Relaxed surfaces of ErNi2Al (P63/mmc)

Miller indices refer to the conventional cell with roughly a = 4.1 Å, c = 8.7 Å. A slab's termination, or an adsorbate's site, needn't be the most stable one. Unless it was free, the lattice is the bulk crystal's, which may come from another functional.

A (0001) slab (2 Al, 2 Er and 4 Ni atoms), relaxed in RPBE with the first 4 atoms held:
8
Lattice="4.1763 0 0 -2.0882 3.6168 0 0 0 22.54" pbc="T T F"
Ni 2.088 1.206 6.56
Al 0 0 6.92
Ni 0 2.411 7.383
Er 2.088 1.206 9.183
Ni 0 2.411 10.86
Al 0 0 11.405
Ni 2.088 1.206 12.06
Er 0 2.411 13.465

A (0001) slab (2 Al, 2 Er and 4 Ni atoms), relaxed in RPBE with the first 4 atoms held:
8
Lattice="4.1763 0 0 -2.0882 3.6168 0 0 0 22.54" pbc="T T F"
Er 0 2.411 6.597
Ni 2.088 1.206 8.064
Al 0 0 8.624
Ni 0 2.411 9.183
Er 2.088 1.206 10.892
Ni 0 2.411 12.685
Al 0 0 13.148
Ni 2.088 1.206 13.509

A (0001) slab with CO added as an adsorbate (6 Al, 1 C, 6 Er, 12 Ni and 1 O atoms), relaxed in RPBE with the first 12 atoms held:
26
Lattice="0 7.2336 0 -6.2645 3.6168 0 0 0 22.54" pbc="T T F"
Ni -2.088 1.206 6.56
Ni -4.176 4.822 6.56
Ni 0 4.822 6.56
Al 0 0 6.92
Al -2.088 3.617 6.92
Al -4.176 7.234 6.92
Ni -4.176 2.411 7.383
Ni 0 2.411 7.383
Ni -2.088 6.028 7.383
Er -2.088 1.206 9.183
Er -4.176 4.822 9.183
Er 0 4.822 9.183
Ni -0.011 2.405 10.855
Ni -2.09 6.061 10.885
Ni -4.149 9.627 10.885
Al -6.244 3.606 11.425
Al -2.087 3.64 11.425
Al -4.209 7.215 11.379
Ni -4.176 4.815 12.043
Ni -0.006 4.826 12.043
Ni -2.092 8.437 12.024
Er -0.053 2.381 13.547
Er -2.153 6.088 13.586
Er -4.157 9.559 13.586
C -1.978 1.269 14.071
O -3.04 7.89 14.723
